Relaxed structures from a DFT study of these cases:
- an O vacancy with added NH near the interface of amorphous SiO2 on amorphous InGaZnO4 (model 2)
- an O vacancy near the interface of amorphous SiO2 on amorphous InGaZnO4 (model 2)

They can include metastable forms and reference structures, such as a clean host or a free molecule. Learned potentials proposed many of the starting structures, and made any amorphous part.

A periodic cell (Ga20HIn20NO149Si35Zn20), relaxed in r2SCAN:
246
Lattice="11 0 0 0 11 0 0 0 26.7144" pbc="T T T"
O 6.991 1.435 0.114
In 8.413 5.782 0.098
O 3.523 9.026 0.144
In 10.998 9.008 0.062
Zn 9.027 1.126 0.214
O 7.25 3.938 0.524
Zn 10.719 3.489 0.616
O 6.716 6.902 0.742
O 6.794 9.475 0.905
Zn 5.898 0.171 0.952
O 9.741 10.514 0.987
Ga 2.546 10.494 1.095
Zn 2.672 7.531 1.234
O 9.723 7.766 1.27
Zn 2.346 2.529 1.717
O 3.969 6.201 1.676
O 4.235 0.041 1.768
O 9.528 2.365 1.767
O 1.441 9.157 1.81
O 1.008 4.041 2.017
O 1.62 0.824 2.14
O 9.083 5.29 2.086
Zn 10.717 6.53 2.339
In 8.493 9.199 2.259
Zn 10.564 0.706 2.438
In 7.901 3.409 2.567
In 5.72 6.643 2.587
O 3.544 3.297 2.94
O 1.504 6.808 2.897
In 2.842 5.214 3.179
O 6.617 1.957 3.33
Ga 4.58 10.236 3.429
O 7.473 7.616 3.455
O 8.96 10.774 3.549
O 6.761 5.037 3.63
Ga 1.669 8.555 3.636
O 3.587 8.709 3.641
In 0.073 3.607 3.822
Ga 8.492 5.953 3.819
O 6.375 10.16 3.761
Zn 4.831 2.356 3.975
Zn 1.917 0.778 4.226
O 0.17 1.622 4.243
Ga 7.377 0.633 4.407
O 9.139 4.037 4.401
O 4.459 6.214 4.41
O 10.081 6.685 4.38
O 3.863 0.595 4.455
O 0.953 9.986 4.62
O 1.584 4.603 5.049
Zn 6.885 8.657 5.121
Zn 10.099 0.095 5.15
Ga 5.752 5.106 5.315
Ga 3.744 7.665 5.435
O 1.865 7.727 5.472
O 8.61 1.323 5.645
O 4.598 3.595 5.56
O 5.01 8.983 5.968
Ga 2.795 3.557 6.062
In 0.191 6.439 6.146
O 6.66 6.709 6.12
O 6.142 0.957 6.247
O 8.236 9.568 6.161
O 2.385 1.746 6.268
In 9.005 3.227 6.403
O 7.031 4.212 6.436
In 4.27 0.064 6.484
Ga 1.071 9.448 6.472
O 10.972 10.988 6.922
O 3.991 6.628 7.043
O 9.534 5.288 7.155
Zn 7.816 0.345 7.268
Zn 6.126 2.668 7.276
O 2.67 9.913 7.285
Ga 0.881 1.493 7.358
O 10.885 3.017 7.368
Ga 7.72 5.785 7.353
N 10.899 8.253 7.398
Zn 5.579 7.727 7.477
Ga 9.108 8.824 7.584
O 2.862 3.982 7.844
O 8.035 2.263 8.142
O 1.135 5.966 8.24
Ga 3.007 5.781 8.303
O 8.161 7.414 8.382
O 4.417 0.625 8.594
Zn 10.928 4.481 8.622
Zn 3.314 2.389 8.84
O 8.344 10.116 8.803
O 5.411 3.073 9.028
O 1.576 1.34 9.089
O 7.189 5.241 9.111
Ga 0.67 7.691 9.07
O 5.417 8.695 9.056
In 3.589 9.697 9.162
H 0.898 10.562 9.369
O 2.498 7.86 9.626
Ga 8.542 2.779 9.813
O 4.101 5.736 9.819
Ga 8.731 6.24 9.822
Ga 5.632 4.665 9.927
O 0.48 9.9 9.964
Zn 9.643 10.724 10.094
O 9.919 1.618 10.219
O 9.494 4.454 10.154
O 10.339 7.226 10.253
In 7.051 8.958 10.259
In 5.287 1.373 10.427
Ga 0.674 2.031 10.53
O 3.623 2.597 10.819
O 1.041 3.827 10.854
O 7.329 2.182 11.12
Ga 3.623 7.11 11.113
O 3.489 10.585 11.059
O 7.88 7.151 11.2
O 6.087 10.628 11.293
Ga 2.753 3.928 11.641
O 8.708 9.771 11.564
O 5.853 4.754 11.769
O 5.256 7.856 11.85
In 1.595 10.158 11.794
Zn 10.58 4.696 11.917
O 0.899 1.13 12.108
O 2.944 5.706 12.235
In 9.635 7.974 12.288
O 2.681 8.293 12.331
In 7.568 0.405 12.495
Zn 6.916 3.419 12.677
In 4.414 9.641 12.747
In 6.659 6.435 12.762
O 10.756 6.323 12.865
Zn 1.456 7.033 13.178
O 0.277 9.132 13.271
O 2.638 3.416 13.417
O 6.151 1.879 13.496
O 8.072 4.76 13.528
O 10.341 3.495 13.613
O 8.129 7.601 13.847
O 2.429 10.527 13.835
O 8.968 0.752 13.863
In 0.962 2.14 13.887
O 5.632 10.506 14.165
In 3.479 5.088 14.253
O 5.276 6.245 14.418
Si 1.114 9.881 14.492
Si 9.168 4.126 14.575
Si 5.599 1.018 14.764
O 0.152 0.091 15.025
O 2.168 6.492 15.084
Si 9.511 0.01 15.158
O 4.135 1.527 15.242
O 8.952 9.518 15.338
O 8.297 3.055 15.433
Si 8.143 8.133 15.374
O 4.003 8.256 15.609
O 1.634 2.514 15.734
O 9.841 5.051 15.749
Si 5.282 7.262 15.716
O 1.394 8.895 15.733
O 6.578 8.182 15.821
Si 2.501 7.769 16.047
O 6.586 1.182 16.052
Si 3.159 2.432 16.14
O 3.89 3.994 16.152
O 9.171 0.808 16.511
Si 7.976 1.889 16.5
O 8.846 7.263 16.52
O 5.074 6.245 16.961
Si 9.39 5.861 17.084
Si 4.644 4.762 17.431
O 2.531 7.531 17.629
O 3.165 1.965 17.672
O 5.916 3.918 17.866
O 8.233 5.092 17.913
O 7.968 2.45 18.011
O 10.558 6.186 18.155
O 0.751 0.787 18.406
Si 7.396 3.86 18.528
O 3.622 4.84 18.651
Si 2.017 1.78 18.79
Si 2.567 7.928 19.199
O 1.393 3.193 19.259
O 9.874 9.776 19.253
O 2.985 9.464 19.458
Si 10.856 0.058 19.563
Si 10.85 6.553 19.717
O 1.124 7.538 19.787
O 2.894 1.091 19.968
O 3.644 7.051 20.005
O 7.367 3.89 20.136
Si 3.788 5.459 20.15
O 9.919 1.14 20.346
O 9.679 7.428 20.434
O 0.116 5.149 20.502
Si 2.56 10.615 20.531
Si 9.288 8.994 20.6
O 0.962 10.523 20.634
Si 1.251 3.994 20.661
O 5.25 5.247 20.728
O 2.644 4.747 21.032
O 7.696 9.057 20.956
Si 6.481 4.451 21.377
Si 9.39 0.595 21.79
O 0.983 2.864 21.784
O 9.821 9.983 21.829
O 7.768 0.544 21.889
O 3.199 10.492 21.979
O 5.85 3.234 22.229
Si 7.241 10.016 22.219
O 7.326 5.465 22.272
O 5.65 9.873 22.313
O 10.037 1.518 22.941
Si 4.405 10.605 23.025
Si 0.463 2.259 23.183
O 4.888 1.095 23.401
O 9.615 4.983 23.406
O 8.805 7.403 23.362
Si 8.256 5.877 23.529
Si 5.307 2.631 23.608
O 7.849 9.737 23.704
O 1.387 1.207 24.019
O 3.949 3.361 24.172
O 0.475 3.475 24.229
O 0.937 6 24.275
Si 8.87 8.665 24.38
O 3.887 9.901 24.372
Si 10.776 4.888 24.503
O 6.469 2.842 24.73
O 3.219 7.336 24.794
O 10.313 9.159 24.833
O 7.56 5.64 24.936
Si 2.056 6.365 25.387
O 5.583 8.312 25.447
Si 4 8.644 25.37
Si 1.213 1.25 25.649
Si 3.465 3.514 25.709
O 8.158 8.191 25.787
O 2.753 4.949 25.908
O 10.238 4.895 26.052
O 10.791 1.811 26.185
O 2.385 2.349 26.243
O 1.544 10.79 26.251
Si 6.379 2.905 26.354
Si 6.737 8.246 26.546
O 1.306 7.141 26.588
O 4.77 3.167 26.651

A periodic cell (Ga20HIn20NO149Si35Zn20, charge +2), relaxed in r2SCAN:
246
Lattice="11 0 0 0 11 0 0 0 26.7144" pbc="T T T"
In 8.371 5.719 0.036
O 7.001 1.428 0.133
In 0.019 9.038 0.083
Zn 9.031 1.166 0.206
O 3.546 9.026 0.172
O 7.249 3.915 0.53
Zn 10.741 3.516 0.601
O 6.726 6.878 0.752
Zn 5.897 0.131 0.889
O 6.819 9.455 0.915
Ga 2.582 10.513 1.104
O 9.749 10.575 1.061
Zn 2.675 7.557 1.241
O 9.776 7.876 1.362
Zn 2.362 2.541 1.675
O 3.959 6.214 1.671
O 4.265 0.052 1.779
O 9.557 2.398 1.784
O 1.47 9.186 1.827
O 1.033 4.053 2.016
O 9.097 5.33 2.056
O 1.654 0.839 2.19
Zn 10.724 6.542 2.327
In 8.468 9.217 2.311
Zn 10.576 0.742 2.463
In 7.905 3.417 2.566
In 5.726 6.635 2.579
O 3.542 3.288 2.934
O 1.521 6.837 2.876
In 2.836 5.212 3.166
O 6.638 1.987 3.389
Ga 4.624 10.236 3.431
O 7.477 7.619 3.469
O 6.775 5.043 3.616
Ga 1.679 8.579 3.642
O 3.601 8.726 3.649
O 9.02 10.82 3.575
In 0.077 3.612 3.807
Ga 8.508 5.963 3.802
O 6.431 10.168 3.763
Zn 4.83 2.36 3.969
O 0.153 1.608 4.219
Zn 1.945 0.817 4.29
O 9.148 4.035 4.388
O 4.464 6.207 4.393
O 10.106 6.674 4.373
O 3.905 0.584 4.479
Ga 7.348 0.667 4.481
O 0.936 10.004 4.634
O 1.59 4.62 5.023
Zn 6.916 8.637 5.144
Zn 10.091 0.026 5.183
Ga 5.764 5.105 5.301
Ga 3.764 7.663 5.42
O 1.872 7.749 5.462
O 4.607 3.593 5.565
O 8.669 1.296 5.688
O 5.045 8.977 5.956
Ga 2.796 3.582 6.051
O 6.661 6.708 6.113
O 8.321 9.568 6.119
O 6.212 0.947 6.229
O 2.333 1.776 6.187
In 0.191 6.431 6.156
In 9.03 3.254 6.405
O 7.051 4.211 6.407
In 4.342 0.02 6.496
Ga 1.117 9.425 6.471
O 10.989 10.99 6.895
O 3.99 6.628 7.019
O 9.544 5.298 7.138
Zn 7.851 0.367 7.336
Zn 6.133 2.693 7.263
Ga 7.733 5.789 7.341
O 2.694 9.93 7.278
Ga 0.889 1.513 7.356
O 10.889 3.029 7.383
N 10.918 8.273 7.411
Zn 5.577 7.702 7.491
Ga 9.116 8.821 7.604
O 2.853 3.992 7.834
O 8.011 2.286 8.134
O 1.133 5.979 8.213
Ga 3.009 5.805 8.301
O 8.166 7.408 8.365
O 4.444 0.641 8.569
Zn 10.979 4.468 8.685
Zn 3.34 2.406 8.835
O 8.351 10.114 8.795
O 5.399 3.087 9.004
O 5.432 8.738 9.018
O 1.61 1.345 9.061
O 7.194 5.234 9.085
Ga 0.682 7.705 9.091
In 3.594 9.711 9.175
H 0.882 10.54 9.357
O 2.515 7.851 9.597
Ga 8.544 2.774 9.824
O 4.121 5.754 9.796
Ga 8.73 6.231 9.82
Ga 5.642 4.679 9.926
O 0.469 9.886 9.96
O 9.938 1.607 10.139
Zn 9.618 10.717 10.143
O 9.49 4.446 10.151
O 10.334 7.226 10.237
In 7.01 8.934 10.309
In 5.298 1.377 10.443
Ga 0.682 2.023 10.506
O 3.642 2.624 10.795
O 1.04 3.834 10.782
O 7.325 2.167 11.108
Ga 3.641 7.106 11.115
O 3.484 10.604 11.054
O 7.88 7.133 11.194
O 6.071 10.628 11.287
Ga 2.739 3.94 11.626
O 8.677 9.756 11.571
O 5.87 4.749 11.751
O 5.279 7.876 11.824
In 1.591 10.163 11.792
Zn 10.571 4.663 11.924
O 0.896 1.137 12.085
O 2.96 5.704 12.224
In 9.628 7.972 12.299
O 2.69 8.295 12.303
In 7.507 0.366 12.561
Zn 6.932 3.415 12.675
O 10.79 6.325 12.802
In 6.666 6.42 12.775
In 4.393 9.639 12.77
Zn 1.476 7.037 13.192
O 0.285 9.119 13.255
O 2.607 3.412 13.385
O 6.115 1.903 13.487
O 8.091 4.763 13.496
O 10.348 3.504 13.601
O 8.987 0.766 13.823
O 8.142 7.586 13.84
O 2.432 10.515 13.818
In 0.946 2.127 13.889
O 5.67 10.529 14.13
In 3.467 5.059 14.267
O 5.263 6.232 14.394
Si 1.114 9.873 14.486
Si 9.171 4.135 14.569
Si 5.589 1.036 14.767
O 0.152 0.091 14.994
Si 9.507 0.021 15.132
O 2.166 6.492 15.067
O 4.116 1.503 15.246
O 8.928 9.535 15.287
O 8.292 3.056 15.403
Si 8.145 8.136 15.367
O 4.003 8.251 15.578
O 1.63 2.515 15.723
O 9.832 5.069 15.734
Si 5.276 7.247 15.7
O 1.393 8.889 15.72
O 6.576 8.163 15.795
O 6.587 1.198 16.039
Si 2.504 7.766 16.043
Si 3.146 2.412 16.156
O 3.88 3.973 16.151
O 9.173 0.819 16.482
Si 7.98 1.902 16.489
O 8.875 7.292 16.511
O 5.058 6.229 16.937
Si 9.381 5.874 17.08
Si 4.635 4.75 17.431
O 2.54 7.535 17.62
O 3.142 1.94 17.682
O 5.905 3.902 17.861
O 8.194 5.115 17.872
O 7.985 2.47 17.993
O 10.537 6.172 18.168
O 0.732 0.778 18.433
Si 7.391 3.871 18.512
O 3.612 4.837 18.647
Si 2.003 1.765 18.813
Si 2.56 7.927 19.197
O 1.387 3.186 19.271
O 9.854 9.772 19.288
O 2.973 9.463 19.465
Si 10.841 0.049 19.593
Si 10.841 6.549 19.726
O 1.112 7.537 19.77
O 2.881 1.081 19.994
O 3.633 7.047 20.004
O 7.375 3.901 20.119
Si 3.783 5.457 20.148
O 9.909 1.13 20.386
O 0.118 5.15 20.516
O 9.676 7.419 20.46
Si 2.546 10.601 20.548
Si 9.281 8.983 20.632
Si 1.252 3.995 20.667
O 5.25 5.25 20.715
O 0.949 10.51 20.661
O 2.65 4.74 21.038
O 7.689 9.042 21
Si 6.494 4.472 21.356
Si 9.389 0.582 21.83
O 0.982 2.87 21.801
O 9.812 9.967 21.874
O 7.767 0.532 21.953
O 3.181 10.464 22.002
O 5.88 3.268 22.244
O 7.354 5.504 22.225
Si 7.233 10.004 22.254
O 5.643 9.871 22.351
O 10.045 1.506 22.979
Si 4.392 10.614 23.033
Si 0.468 2.259 23.191
O 4.855 1.119 23.379
O 9.617 4.959 23.405
O 8.872 7.389 23.4
Si 8.27 5.874 23.497
Si 5.306 2.643 23.595
O 7.82 9.698 23.751
O 1.399 1.209 24.038
O 3.958 3.384 24.181
O 0.489 3.47 24.255
O 0.935 6.011 24.29
Si 8.878 8.658 24.403
O 3.903 9.932 24.415
Si 10.783 4.885 24.494
O 6.461 2.814 24.739
O 3.221 7.35 24.821
O 7.527 5.619 24.885
O 10.293 9.225 24.887
Si 2.054 6.376 25.398
Si 4.017 8.653 25.378
O 5.599 8.313 25.471
Si 1.22 1.26 25.655
Si 3.47 3.531 25.709
O 8.193 8.133 25.818
O 2.748 4.96 25.931
O 10.233 4.906 26.049
O 10.801 1.816 26.215
O 2.39 2.36 26.265
O 1.546 10.806 26.29
Si 6.368 2.887 26.353
O 1.304 7.16 26.605
Si 6.761 8.222 26.554
O 4.767 3.168 26.667

A periodic cell (Ga20HIn20NO149Si35Zn20, charge +1, net moment 1 μB), relaxed in HSE06:
246
Lattice="11 0 0 0 11 0 0 0 26.7144" pbc="T T T"
In 8.366 5.675 0.037
In 0.006 9.015 0.046
O 6.975 1.39 0.141
O 3.55 9.032 0.111
Zn 9.031 1.128 0.204
O 7.244 3.877 0.526
Zn 10.745 3.482 0.581
O 6.747 6.851 0.731
Zn 5.884 0.073 0.906
O 6.822 9.412 0.905
O 9.753 10.526 0.978
Ga 2.567 10.489 1.073
Zn 2.705 7.537 1.192
O 9.795 7.831 1.322
Zn 2.391 2.531 1.685
O 4.004 6.234 1.691
O 4.244 0 1.785
O 9.555 2.383 1.78
O 1.483 9.142 1.788
O 1.032 4.038 1.992
O 9.079 5.305 2.047
O 1.646 0.828 2.122
In 8.524 9.203 2.248
Zn 10.749 6.51 2.286
Zn 10.58 0.693 2.413
In 7.917 3.413 2.571
In 5.763 6.64 2.579
O 1.523 6.786 2.927
O 3.529 3.298 2.977
In 2.885 5.221 3.152
O 6.638 2.009 3.392
O 7.486 7.63 3.45
Ga 4.576 10.251 3.467
O 8.963 10.772 3.543
O 6.79 5.059 3.635
Ga 1.668 8.547 3.597
In 0.075 3.534 3.738
O 3.562 8.734 3.706
Ga 8.52 5.974 3.778
O 6.37 10.186 3.776
Zn 4.838 2.382 4.024
Zn 1.937 0.76 4.175
O 0.198 1.591 4.248
Ga 7.398 0.642 4.395
O 9.189 4.033 4.367
O 4.465 6.235 4.405
O 10.098 6.7 4.372
O 3.86 0.613 4.488
O 0.97 9.968 4.589
O 1.554 4.579 5.057
Zn 6.884 8.674 5.116
Zn 10.101 0.08 5.153
Ga 5.77 5.141 5.316
Ga 3.746 7.69 5.433
O 1.812 7.724 5.518
O 4.592 3.656 5.596
O 8.62 1.311 5.652
In 0.325 6.199 5.963
O 5.02 9.004 5.97
Ga 2.803 3.6 6.129
O 6.65 6.716 6.143
O 8.24 9.587 6.163
O 6.134 0.993 6.276
O 2.428 1.794 6.359
In 9.017 3.22 6.367
O 7.075 4.225 6.401
Ga 1.165 9.444 6.41
In 4.284 0.098 6.52
O 0.036 10.96 6.902
O 9.585 5.307 7.049
O 3.957 6.676 7.036
Zn 7.791 0.381 7.288
Zn 6.143 2.719 7.276
Ga 7.765 5.787 7.321
O 2.715 9.901 7.293
Ga 0.892 1.497 7.385
O 10.873 3.008 7.36
Zn 5.56 7.742 7.482
N 10.913 8.516 7.568
Ga 9.025 8.866 7.621
O 2.775 4.095 7.897
O 8.044 2.296 8.139
O 1.047 6.106 8.11
Ga 2.96 5.915 8.336
O 8.241 7.372 8.342
O 4.403 0.645 8.626
Zn 10.896 4.537 8.555
O 8.299 10.129 8.837
Zn 3.281 2.458 8.869
O 5.379 3.127 9.002
O 1.559 1.364 9.119
O 7.195 5.268 9.078
O 5.427 8.712 9.066
Ga 0.666 7.755 9.174
In 3.607 9.712 9.187
H 0.874 10.571 9.425
O 2.501 7.815 9.6
Ga 8.552 2.79 9.815
O 4.118 5.799 9.811
Ga 8.711 6.255 9.839
Ga 5.633 4.714 9.905
O 0.46 9.91 10.018
O 9.503 4.475 10.118
O 9.911 1.619 10.234
Zn 9.595 10.729 10.154
O 10.321 7.241 10.283
In 5.313 1.434 10.399
In 6.98 8.988 10.354
Ga 0.657 2.041 10.566
O 3.651 2.627 10.836
O 1.044 3.826 10.893
O 7.32 2.204 11.11
O 3.445 10.545 11.075
Ga 3.64 7.102 11.158
O 7.855 7.17 11.203
O 6.051 10.69 11.292
O 8.651 9.773 11.603
Ga 2.749 3.914 11.688
O 5.888 4.794 11.737
In 1.573 10.178 11.841
Zn 10.581 4.706 11.931
O 5.259 7.899 11.878
O 0.901 1.151 12.146
O 2.975 5.69 12.259
In 9.604 7.985 12.323
O 2.661 8.279 12.319
In 7.501 0.415 12.547
Zn 6.902 3.441 12.671
In 6.649 6.444 12.786
In 4.363 9.652 12.78
O 10.742 6.345 12.853
Zn 1.44 7.043 13.209
O 0.27 9.128 13.289
O 6.142 1.912 13.516
O 2.615 3.43 13.459
O 10.32 3.502 13.619
O 8.054 4.761 13.554
O 8.94 0.711 13.872
In 0.933 2.171 13.921
O 8.111 7.599 13.861
O 2.422 10.492 13.856
O 5.624 10.542 14.135
In 3.46 5.093 14.295
O 5.256 6.25 14.422
Si 1.097 9.873 14.52
Si 9.151 4.123 14.593
Si 5.584 1.04 14.773
O 0.134 0.085 15.029
O 2.156 6.504 15.091
O 4.121 1.536 15.245
Si 9.493 10.987 15.17
O 8.305 3.034 15.444
Si 8.126 8.121 15.395
O 8.958 9.489 15.352
O 3.991 8.255 15.614
Si 5.266 7.261 15.726
O 1.626 2.5 15.756
O 9.832 5.047 15.755
O 6.559 8.185 15.822
O 1.381 8.891 15.756
O 6.573 1.18 16.054
Si 2.493 7.771 16.065
Si 3.149 2.429 16.16
O 3.871 3.993 16.171
O 9.147 0.781 16.518
Si 7.966 1.873 16.508
O 8.809 7.235 16.532
O 5.057 6.24 16.959
Si 9.387 5.848 17.096
Si 4.645 4.757 17.441
O 2.534 7.517 17.637
O 3.17 1.95 17.683
O 5.93 3.921 17.837
O 8.254 5.064 17.933
O 7.955 2.429 18.016
O 10.561 6.192 18.148
O 0.762 0.779 18.416
Si 7.394 3.842 18.526
O 3.645 4.827 18.674
Si 2.027 1.765 18.804
Si 2.575 7.914 19.206
O 9.887 9.771 19.246
O 1.41 3.179 19.27
O 2.988 9.45 19.451
Si 10.867 0.047 19.567
Si 10.856 6.545 19.711
O 1.136 7.516 19.79
O 2.905 1.071 19.975
O 3.655 7.044 20.01
O 7.341 3.868 20.127
Si 3.79 5.455 20.17
O 9.929 1.126 20.347
O 9.692 7.425 20.425
O 0.112 5.137 20.485
Si 2.566 10.595 20.526
Si 9.3 8.987 20.585
O 0.97 10.509 20.634
Si 1.251 3.992 20.659
O 5.237 5.235 20.77
O 7.711 9.047 20.939
O 2.633 4.755 21.039
Si 6.486 4.441 21.375
Si 9.4 0.579 21.786
O 0.98 2.872 21.789
O 9.827 9.97 21.82
O 7.783 0.525 21.896
O 3.209 10.454 21.97
O 7.356 5.465 22.23
Si 7.262 9.995 22.206
O 5.891 3.227 22.251
O 5.673 9.858 22.291
O 10.046 1.501 22.937
Si 4.426 10.583 22.996
Si 0.463 2.253 23.176
O 4.886 1.079 23.369
O 9.624 4.964 23.395
O 8.835 7.376 23.362
Si 8.268 5.859 23.497
Si 5.321 2.601 23.601
O 7.856 9.699 23.695
O 1.39 1.205 24.014
O 3.97 3.34 24.166
O 0.469 3.457 24.236
O 0.949 5.98 24.271
Si 8.885 8.639 24.37
O 3.937 9.879 24.353
Si 10.782 4.876 24.488
O 6.466 2.775 24.747
O 3.233 7.324 24.78
O 10.316 9.15 24.837
O 7.541 5.602 24.885
Si 4.029 8.624 25.345
Si 2.073 6.352 25.369
O 5.604 8.268 25.455
Si 1.22 1.25 25.636
Si 3.477 3.503 25.689
O 8.186 8.142 25.779
O 2.78 4.942 25.892
O 10.231 4.892 26.035
O 10.803 1.803 26.187
O 2.39 2.351 26.234
O 1.554 10.795 26.245
Si 6.363 2.846 26.362
Si 6.769 8.193 26.535
O 1.329 7.123 26.577
O 4.763 3.142 26.654

A periodic cell (Ga20HIn20NO149Si35Zn20, charge +1, net moment 1 μB), relaxed in HSE06:
246
Lattice="11 0 0 0 11 0 0 0 26.7144" pbc="T T T"
In 8.329 5.63 0.027
In 10.975 8.972 0.033
Zn 8.945 1.121 0.14
O 6.897 1.355 0.133
O 3.537 9.059 0.123
O 7.233 3.836 0.534
Zn 10.668 3.464 0.644
O 6.748 6.84 0.72
Zn 5.8 0.04 0.908
O 6.755 9.39 0.915
O 9.651 10.483 0.859
Ga 2.521 10.5 1.097
Zn 2.709 7.549 1.208
O 9.806 7.828 1.36
Zn 2.31 2.57 1.701
O 4.022 6.253 1.703
O 4.16 0.061 1.825
O 9.498 2.299 1.774
O 1.447 9.169 1.802
O 9.069 5.291 2.029
O 0.936 4.023 2.058
O 1.476 0.876 2.186
In 8.499 9.211 2.225
Zn 10.483 0.602 2.281
Zn 10.779 6.459 2.257
In 7.944 3.413 2.604
In 5.784 6.671 2.577
O 1.551 6.798 2.896
O 3.48 3.322 2.97
In 2.935 5.272 3.218
O 6.61 2.073 3.441
O 7.507 7.664 3.439
Ga 4.572 10.302 3.512
O 9.023 10.818 3.486
O 6.831 5.098 3.637
Ga 1.647 8.544 3.61
O 3.547 8.791 3.711
Ga 8.554 5.999 3.758
O 6.386 10.258 3.751
In 0.197 3.547 3.909
Zn 4.789 2.431 4.035
Zn 1.893 0.685 4.117
O 9.243 3.993 4.354
O 4.51 6.305 4.405
O 10.143 6.67 4.358
O 3.814 0.652 4.532
Ga 7.363 0.719 4.456
O 0.902 9.971 4.572
O 0.546 1.814 4.907
O 1.644 4.693 5.115
Zn 6.912 8.709 5.098
Zn 9.971 10.815 5.226
Ga 5.819 5.192 5.308
Ga 3.769 7.759 5.44
O 1.831 7.773 5.49
O 8.683 1.308 5.647
O 4.621 3.746 5.574
O 5.082 9.057 5.941
In 0.316 6.288 6.04
O 6.679 6.746 6.136
O 8.391 9.56 6.051
Ga 2.89 3.776 6.233
O 6.192 1.007 6.262
In 9.047 3.256 6.376
O 7.101 4.242 6.385
Ga 1.189 9.459 6.428
In 4.316 0.147 6.56
O 2.691 1.957 6.691
Ga 0.857 1.629 6.895
O 0.081 10.968 6.895
O 3.959 6.759 7.035
O 9.577 5.343 7.05
Zn 7.862 0.45 7.334
Zn 6.186 2.752 7.29
Ga 7.775 5.803 7.325
O 2.763 9.891 7.269
O 10.889 3.081 7.395
Zn 5.593 7.765 7.478
N 10.918 8.508 7.546
Ga 9.034 8.845 7.598
O 2.782 4.268 7.986
O 8.068 2.329 8.127
O 1.01 6.206 8.101
O 8.2 7.401 8.35
Ga 2.938 6.104 8.398
O 4.421 0.606 8.643
Zn 10.972 4.598 8.609
Zn 3.287 2.474 8.736
O 8.347 10.153 8.767
O 5.37 3.12 8.989
H 1.33 0.4 9.105
O 1.425 1.367 9.054
O 7.21 5.249 9.065
O 5.464 8.741 9.052
In 3.615 9.676 9.196
Ga 0.634 7.976 9.275
O 2.527 7.778 9.573
Ga 8.552 2.79 9.822
O 4.202 5.878 9.802
Ga 8.708 6.244 9.835
Ga 5.637 4.712 9.894
O 0.531 9.78 10.042
O 9.497 4.459 10.126
Zn 9.758 10.621 10.058
O 9.847 1.563 10.289
O 10.306 7.201 10.275
In 5.247 1.413 10.423
In 6.991 8.986 10.369
Ga 0.575 2.036 10.584
O 3.565 2.604 10.737
O 1.007 3.814 10.839
O 7.289 2.226 11.088
O 3.463 10.549 11.07
Ga 3.693 7.083 11.189
O 7.848 7.152 11.197
O 6.073 10.697 11.3
O 8.681 9.764 11.537
Ga 2.716 3.891 11.644
O 5.878 4.779 11.734
In 1.561 10.143 11.8
Zn 10.561 4.703 11.926
O 5.29 7.909 11.895
O 0.909 1.136 12.129
O 2.973 5.658 12.226
In 9.617 7.977 12.29
O 2.687 8.258 12.309
In 7.601 0.465 12.433
Zn 6.871 3.429 12.687
O 10.746 6.331 12.847
In 6.662 6.43 12.787
In 4.363 9.657 12.786
Zn 1.431 7.057 13.201
O 0.279 9.081 13.304
O 2.604 3.405 13.415
O 6.159 1.855 13.487
O 8.052 4.742 13.547
O 10.321 3.484 13.611
O 8.134 7.584 13.846
O 2.412 10.487 13.824
O 8.954 0.696 13.853
In 0.934 2.139 13.912
O 5.572 10.497 14.185
In 3.442 5.072 14.264
O 5.249 6.221 14.409
Si 1.104 9.857 14.507
Si 9.151 4.104 14.585
Si 5.589 1.006 14.758
O 0.139 0.07 15.015
O 2.155 6.496 15.074
O 4.136 1.553 15.226
Si 9.496 10.972 15.155
O 8.96 9.477 15.35
O 8.296 3.018 15.43
Si 8.138 8.104 15.379
O 3.999 8.232 15.61
O 1.633 2.497 15.739
Si 5.272 7.236 15.71
O 9.827 5.021 15.756
O 6.569 8.153 15.799
O 1.405 8.896 15.757
O 6.575 1.161 16.043
Si 3.156 2.424 16.146
Si 2.5 7.757 16.053
O 3.863 3.994 16.157
O 9.154 0.773 16.501
Si 7.964 1.855 16.494
O 8.818 7.22 16.523
O 5.073 6.224 16.954
Si 9.378 5.829 17.092
Si 4.642 4.747 17.428
O 2.533 7.494 17.627
O 3.168 1.946 17.671
O 5.916 3.896 17.834
O 8.238 5.051 17.929
O 7.954 2.413 18.003
O 10.547 6.167 18.152
O 0.761 0.772 18.408
Si 7.383 3.821 18.517
O 3.64 4.823 18.661
Si 2.028 1.757 18.793
Si 2.569 7.902 19.192
O 9.881 9.768 19.242
O 1.408 3.167 19.27
O 2.981 9.439 19.438
Si 10.865 0.042 19.557
Si 10.85 6.534 19.708
O 1.128 7.509 19.776
O 2.906 1.059 19.963
O 3.645 7.037 20.006
O 7.325 3.837 20.121
Si 3.787 5.448 20.156
O 9.932 1.124 20.341
O 9.689 7.42 20.425
O 0.115 5.13 20.492
Si 2.564 10.583 20.513
Si 9.297 8.983 20.58
O 0.968 10.501 20.626
Si 1.254 3.984 20.657
O 5.238 5.234 20.753
O 7.707 9.047 20.939
O 2.639 4.743 21.033
Si 6.472 4.425 21.364
Si 9.401 0.577 21.778
O 0.987 2.867 21.795
O 9.824 9.967 21.816
O 7.783 0.528 21.89
O 3.205 10.44 21.96
O 7.352 5.441 22.221
Si 7.261 10 22.202
O 5.853 3.234 22.258
O 5.672 9.865 22.302
O 10.045 1.497 22.933
Si 4.413 10.581 22.992
Si 0.46 2.251 23.177
O 4.856 1.082 23.368
O 9.603 4.955 23.42
O 8.797 7.368 23.355
Si 8.245 5.848 23.493
Si 5.285 2.604 23.607
O 7.862 9.708 23.692
O 1.375 1.206 24.037
O 3.93 3.331 24.186
O 0.463 3.455 24.24
O 0.917 5.981 24.302
Si 8.874 8.63 24.361
O 3.922 9.883 24.354
Si 10.761 4.863 24.509
O 6.426 2.777 24.757
O 3.195 7.339 24.798
O 10.324 9.101 24.813
O 7.505 5.603 24.879
Si 2.048 6.357 25.388
Si 4.006 8.634 25.353
O 5.575 8.251 25.455
Si 1.179 1.272 25.653
Si 3.446 3.509 25.709
O 8.17 8.165 25.78
O 2.761 4.954 25.913
O 10.209 4.866 26.056
O 10.752 1.809 26.19
O 2.342 2.373 26.273
O 1.521 10.828 26.287
Si 6.32 2.829 26.373
Si 6.749 8.184 26.526
O 1.315 7.124 26.607
O 4.728 3.146 26.673
